Relaxed structures from a DFT study of these cases:
- MoCl5 adsorbed on a full inhibitor layer of 3-hexyne (bound by hexyne + H* → C6H11*; 2.7 per nm²) on amorphous MoO3 with 4.1 OH per nm² (a model of molybdenum's native oxide)
- the reaction MoCl5 → MoCl4* + Cl* at a full inhibitor layer of 3-hexyne (bound by hexyne + H* → C6H11*; 2.7 per nm²) on amorphous MoO3 with 4.1 OH per nm² (a model of molybdenum's native oxide)
- the reaction O-H* + MoCl5 → O-MoCl4* + HCl at a full inhibitor layer of 3-hexyne (bound by hexyne + H* → C6H11*; 2.7 per nm²) on amorphous MoO3 with 4.1 OH per nm² (a model of molybdenum's native oxide)
- the reaction O-[C6H11]* + MoCl5 → O-MoCl4* + [C6H11]Cl at a full inhibitor layer of 3-hexyne (bound by hexyne + H* → C6H11*; 2.7 per nm²) on amorphous MoO3 with 4.1 OH per nm² (a model of molybdenum's native oxide)
- MoCl5 adsorbed on a full inhibitor layer of 3-hexyne (bound by hexyne + H* → C6H11*; 2.7 per nm²), less one molecule per cell, on amorphous MoO3 with 4.1 OH per nm² (a model of molybdenum's native oxide)
- the reaction MoCl5 → MoCl4* + Cl* at a full inhibitor layer of 3-hexyne (bound by hexyne + H* → C6H11*; 2.7 per nm²), less one molecule per cell, on amorphous MoO3 with 4.1 OH per nm² (a model of molybdenum's native oxide)
- the reaction O-H* + MoCl5 → O-MoCl4* + HCl at a full inhibitor layer of 3-hexyne (bound by hexyne + H* → C6H11*; 2.7 per nm²), less one molecule per cell, on amorphous MoO3 with 4.1 OH per nm² (a model of molybdenum's native oxide)
- the reaction O-[C6H11]* + MoCl5 → O-MoCl4* + [C6H11]Cl at a full inhibitor layer of 3-hexyne (bound by hexyne + H* → C6H11*; 2.7 per nm²), less one molecule per cell, on amorphous MoO3 with 4.1 OH per nm² (a model of molybdenum's native oxide)

They can include metastable forms and reference structures, such as a clean host or a free molecule. Learned potentials proposed many of the starting structures, and made any amorphous part.

A slab (C18H36Mo24O75), relaxed in r2SCAN+rVV10 with the first 43 atoms held:
153
Lattice="13 0 0 -6.5 11.2583 0 0 0 30" pbc="T T F"
O -2.151 4.494 6
O -0.95 9.185 7.229
O 8.567 1.091 7.396
Mo -2.117 4.834 7.626
O -1.539 6.527 7.747
O 6.435 5.624 7.984
O 9.152 5.327 8.115
O -0.499 4.087 8.322
O 10.257 3.019 8.43
O 5.813 8.746 8.506
O 2.169 2.164 8.592
O 3.189 4.625 8.637
Mo -1.074 8.255 8.609
O 0.763 7.199 8.722
Mo 8.963 1.84 8.828
O 2.924 8.847 8.979
O 7.749 3.328 9.081
Mo 7.602 5.463 9.164
O -2.623 8.65 9.317
O 4.824 2.537 9.488
Mo 2.947 3.269 9.6
O 0.022 9.267 9.84
O 9.829 0.616 9.915
O -0.38 1.605 9.937
O 7.693 7.056 9.885
Mo 1.635 8.255 9.87
Mo -0.291 3.282 9.985
O -5.095 9.765 10.029
O 7.378 1.193 10.089
Mo 6.277 8.704 10.109
O -2.503 11.09 10.23
Mo 6.331 2.698 10.397
O 1.331 3.843 10.587
O 6.424 4.612 10.554
O -1.199 6.78 10.633
O 5.244 7.024 10.683
O 5.21 9.742 10.908
Mo -3.538 9.984 10.949
O 9.081 5.018 10.977
O -1.529 3.874 11.064
O 2.178 7.141 11.236
O 3.85 4.557 11.278
O 2.118 9.838 11.312
O 3.041 2.05 11.452
Mo 9.019 0.254 11.627
O 9.058 2.455 11.725
Mo 4.9 5.766 11.887
O -2.711 8.59 11.979
O 5.969 2.442 12.054
Mo 9.663 4.047 12.294
Mo -1.504 7.236 12.256
O 7.191 8.283 12.358
O -4.086 10.888 12.356
O 10.324 0.2 12.663
O 0.166 7.741 12.769
O 7.536 0.51 12.865
O -2.133 5.754 12.934
O 0.843 1.978 13.009
Mo 2.746 1.681 13.128
O 6.113 5.095 13.059
O 3.92 6.684 13.081
Mo 1.963 7.108 13.22
O 11.112 3.091 13.482
O 4.565 0.744 13.583
O 8.624 4.429 13.641
O 3.285 3.079 13.891
O 1.509 5.651 13.928
Mo 6.274 1.206 13.974
Mo 7.124 8.393 14.09
Mo -0.515 2.267 14.245
O -1.842 8.042 14.43
O 2.228 8.278 14.444
O 6.534 2.893 14.609
O 5.769 9.408 14.594
O 6.951 6.755 14.785
O -4.38 9.013 14.792
O 2.18 0.719 14.91
Mo 6.637 4.791 14.918
H -2.233 10.681 14.94
O 11.993 0.783 15.005
H 2.916 9.614 15.022
O 6.545 0.314 15.37
O 3.365 10.426 15.383
O 0.127 3.284 15.459
H -0.871 4.569 15.699
O 5.189 4.935 15.731
O -2.453 10.334 15.825
O -1.566 5.239 15.903
Mo -2.574 8.239 15.973
O 7.854 4.725 16.237
O -3.525 6.798 16.208
O 9.937 2.98 16.268
Mo 4.969 10.348 16.277
H 2.722 6.486 16.378
H 0.865 9.811 16.442
Mo -4.309 11.036 16.433
Mo 9.815 4.635 16.622
O -6.043 10.63 16.66
O 4.832 8.859 17.047
H 0.18 5.922 17.096
O -1.142 8.026 17.072
C 0.821 6.78 17.261
H 7.317 7.531 17.281
C 0.228 7.979 17.267
C 2.285 6.518 17.384
O -3.803 9.267 17.398
C 0.846 9.326 17.422
H 2.114 4.36 17.533
O 11.081 0.272 17.614
O 2.548 0.894 17.637
H 1.887 9.185 17.716
H 0.065 1.802 17.753
H 2.795 7.337 17.897
H 3.647 5.003 18.119
C 2.574 5.189 18.078
H -0.904 10.43 18.086
H 6.135 5.479 18.243
O 9.923 4.748 18.305
C 7.516 7.864 18.295
C 0.12 10.237 18.409
C 11.171 1.332 18.459
C -0.715 2.077 18.456
C -4.522 8.764 18.49
H 0.63 11.199 18.469
H 9.091 1.577 18.615
H -0.156 4.09 18.739
H 2.185 5.184 19.098
C 6.556 5.738 19.216
C 9.941 1.467 19.297
H 7.535 5.261 19.295
H 5.669 7.694 19.304
C -0.417 3.223 19.358
C 6.673 7.254 19.366
H 0.092 9.797 19.409
H 3.167 10.596 19.638
H -5.281 11.217 19.588
H 1.642 2.621 19.729
H -3.147 9.861 19.669
C -4.122 9.385 19.797
H 10.003 2.39 19.872
H -1.296 3.515 19.932
H 5.903 5.321 19.985
C 9.727 0.263 20.214
C 0.755 2.915 20.295
C -5.145 10.407 20.304
H 7.064 7.507 20.354
H -3.992 8.593 20.54
H 6.884 9.936 20.464
H 8.799 0.368 20.778
H 10.551 0.165 20.924
H 1.007 3.789 20.897
H 0.501 2.095 20.969
H -4.815 10.844 21.249

A slab (C12Cl4H25Mo25O75, net moment 1 μB), relaxed in r2SCAN+rVV10 with the first 43 atoms held:
141
Lattice="13 0 0 -6.5 11.2583 0 0 0 32.5" pbc="T T F"
O -2.151 4.494 6
O -0.95 9.185 7.229
O 8.567 1.091 7.396
Mo -2.117 4.834 7.626
O -1.539 6.527 7.747
O 6.435 5.624 7.984
O 9.152 5.327 8.115
O -0.499 4.087 8.322
O 10.257 3.019 8.43
O 5.813 8.746 8.506
O 2.169 2.164 8.592
O 3.189 4.625 8.637
Mo -1.074 8.255 8.609
O 0.763 7.199 8.722
Mo 8.963 1.84 8.828
O 2.924 8.847 8.979
O 7.749 3.328 9.081
Mo 7.602 5.463 9.164
O -2.623 8.65 9.317
O 4.824 2.537 9.488
Mo 2.947 3.269 9.6
O 0.022 9.267 9.84
O 9.829 0.616 9.915
O -0.38 1.605 9.937
O 7.693 7.056 9.885
Mo 1.635 8.255 9.87
Mo -0.291 3.282 9.985
O -5.095 9.765 10.029
O 7.378 1.193 10.089
Mo 6.277 8.704 10.109
O -2.503 11.09 10.23
Mo 6.331 2.698 10.397
O 1.331 3.843 10.587
O 6.424 4.612 10.554
O -1.199 6.78 10.633
O 5.244 7.024 10.683
O 5.21 9.742 10.908
Mo -3.538 9.984 10.949
O 9.081 5.018 10.977
O -1.529 3.874 11.064
O 2.178 7.141 11.236
O 3.85 4.557 11.278
O 2.118 9.838 11.312
O 3.011 2.057 11.449
Mo 9.019 0.255 11.627
O 9.056 2.447 11.709
Mo 4.906 5.759 11.89
O -2.701 8.593 11.988
O 5.993 2.451 12.058
Mo 9.654 4.038 12.288
Mo -1.503 7.23 12.256
O -4.103 10.89 12.346
O 7.221 8.279 12.375
O 10.322 0.199 12.665
O 0.161 7.739 12.769
O 7.535 0.499 12.883
O -2.14 5.748 12.947
O 0.813 1.99 13.04
Mo 2.717 1.692 13.126
O 6.088 5.072 13.08
O 3.927 6.696 13.077
Mo 1.984 7.137 13.217
O 4.557 0.811 13.492
O 11.087 3.097 13.472
O 8.583 4.407 13.611
O 3.24 3.093 13.894
Mo 6.24 1.171 13.962
O 1.524 5.696 13.956
Mo 7.167 8.378 14.104
Mo -0.533 2.321 14.275
O -1.84 7.971 14.447
O 2.236 8.34 14.409
O 6.55 2.83 14.637
O 5.825 9.413 14.594
O 6.987 6.736 14.772
O -4.318 8.979 14.83
O 2.218 0.694 14.909
Mo 6.696 4.744 14.928
H 2.94 9.685 15.029
O 12.025 0.834 15.058
O 6.384 0.195 15.351
O 3.412 10.481 15.385
O 0.119 3.372 15.455
O 5.261 4.903 15.763
H -1.566 10.742 15.792
Mo -2.601 8.197 15.966
O -2.407 10.267 15.984
O 10.054 3.044 16.185
H -0.701 4.582 16.207
O 7.921 4.691 16.22
O -3.407 6.652 16.247
Mo 5.013 10.35 16.287
Mo -4.25 11.007 16.422
O -1.336 5.19 16.661
O -5.992 10.613 16.66
Mo 9.886 4.608 16.821
Cl 1.491 6.62 17.046
O 4.815 8.849 17.01
H 7.483 7.272 17.094
O -1.17 8.054 17.072
O -3.885 9.128 17.426
O 2.608 0.87 17.619
H 0.027 1.906 17.579
O 11.157 0.244 17.659
C 7.379 7.675 18.096
H 5.505 6.749 18.274
Cl 0.521 10.015 18.342
C -0.639 2.083 18.418
Mo 0.216 7.797 18.394
C -4.781 8.674 18.399
C 11.309 1.26 18.547
O 9.662 4.444 18.486
H 1.79 3.339 18.693
H -0.575 4.155 18.79
H 7.173 4.994 18.852
C 6.337 7.003 18.935
H 9.266 1.393 19.007
C -0.29 3.227 19.305
H -4.593 10.53 19.378
C 10.207 1.278 19.556
C 1.206 3.285 19.614
C 6.845 5.719 19.598
Cl -1.415 6.939 19.685
H 5.931 7.674 19.688
C -4.573 9.469 19.654
H 3.579 10.375 19.778
H -3.537 9.283 19.966
H 10.31 2.166 20.178
H 1.533 2.396 20.156
H -0.875 3.206 20.227
H 1.438 4.163 20.219
H 6.051 5.26 20.192
Cl 1.665 7.631 20.172
H 7.697 5.918 20.251
C 10.162 0.007 20.405
H 6.462 9.523 20.576
C 7.487 9.253 20.829
H 4.563 11.173 21.013
H 9.3 0.022 21.073
H 7.496 8.222 21.184
H -5.199 9.892 21.656

A molecule (C6ClH11), relaxed in r2SCAN+rVV10:
18
C6ClH11
H 1.544 -1.187 1.157
C 0.028 2.654 -0.359
C -0.606 1.431 0.304
C 0.395 0.528 0.945
C 0.806 -0.674 0.548
C 0.32 -1.413 -0.659
C -0.491 -2.655 -0.283
H -0.74 3.29 -0.802
H 0.719 2.351 -1.146
H 0.582 3.246 0.369
H -1.172 0.858 -0.433
H -1.318 1.756 1.067
H -0.272 -0.764 -1.305
H 1.19 -1.722 -1.249
H 0.091 -3.324 0.354
H -0.789 -3.212 -1.172
H -1.392 -2.376 0.266
Cl 1.105 1.215 2.4
